Relaxed point defects in Ti3SiN (Cmcm)

Each is one defect in a periodic cell, named by the atoms that it adds and removes. Nearby atoms may have rearranged, and its site needn't be the most stable one. Unless it was free, the lattice is the bulk crystal's, which may come from another functional.

One interstitial N atom (N17Si16Ti48), relaxed in r2SCAN with the lattice free:
81
Lattice="-6.2485 0 -8.0185 -6.2485 0 8.0185 6.2485 10.4457 0" pbc="T T T"
Ti -6.248 0.504 -6.004
Si -4.692 2.535 -5.997
Ti -1.559 5.758 -6.015
Si -3.124 7.772 -5.994
Ti -6.246 3.86 -4.387
Ti -3.124 3.909 -4.43
Ti -1.564 9.082 -4.393
Ti 1.554 9.054 -4.387
N -4.689 5.232 -4.016
N -1.559 5.232 -4.016
N -3.124 10.439 -3.991
N 0.015 10.436 -3.993
Ti -7.792 1.348 -3.604
Ti -3.124 6.59 -3.621
Ti 0.001 6.576 -3.627
Ti -4.619 1.322 -3.534
N -3.124 1.292 -1.995
Si -6.24 2.663 -1.995
Si -0.008 2.663 -1.995
Si -3.124 3.003 -1.995
Ti -7.815 4.685 -1.995
Ti -4.74 4.783 -1.995
Ti -1.508 4.783 -1.995
Si 1.526 7.813 -1.995
Si -4.681 7.865 -1.995
Si -1.567 7.865 -1.995
Ti 3.124 9.764 -1.995
Ti -3.124 9.917 -1.995
Ti -0.017 9.876 -1.995
Ti -4.619 1.322 -0.456
Ti -1.629 1.322 -0.456
Ti -10.953 1.348 -0.386
Ti -7.792 1.348 -0.386
Ti -6.249 6.576 -0.363
Ti -3.124 6.59 -0.369
Ti 0.001 6.576 -0.363
Ti 3.124 6.557 -0.389
N -7.811 5.202 0.014
N -4.689 5.232 0.025
N -1.559 5.232 0.025
N 1.563 5.202 0.014
N -3.124 10.439 0
N 0.015 10.436 0.003
N 6.234 10.436 0.003
N 3.124 10.334 0.089
Ti -9.373 3.847 0.414
Ti -6.246 3.86 0.397
Ti -3.124 3.909 0.44
Ti -0.002 3.86 0.397
Ti -4.684 9.082 0.403
Ti -1.564 9.082 0.403
Ti 1.554 9.054 0.397
Ti 4.694 9.054 0.397
Ti -9.373 0.509 2.004
Ti -6.248 0.504 2.014
Ti -3.124 0.509 2.024
Si -7.804 2.535 2.021
Si -4.692 2.535 2.007
Si -1.556 2.535 2.007
Ti -4.689 5.758 2.025
Ti -1.559 5.758 2.025
Ti 1.56 5.758 2.004
Si -6.248 7.779 2.014
Si -3.124 7.772 2.004
Si 0 7.779 2.014
Ti -3.124 3.847 3.615
Ti -6.251 3.86 3.631
Ti -1.554 9.054 3.631
Ti 1.565 9.082 3.626
N -3.124 10.334 3.939
N -4.686 5.202 4.014
N -1.562 5.202 4.014
N -0.015 10.436 4.025
Ti -4.705 1.348 4.415
Ti -3.124 6.557 4.418
Ti 0 6.576 4.392
Ti -7.877 1.322 4.484
Si -3.124 2.643 6.023
Ti -4.682 4.685 6.023
Si -1.526 7.813 6.023
Ti 0.017 9.876 6.023
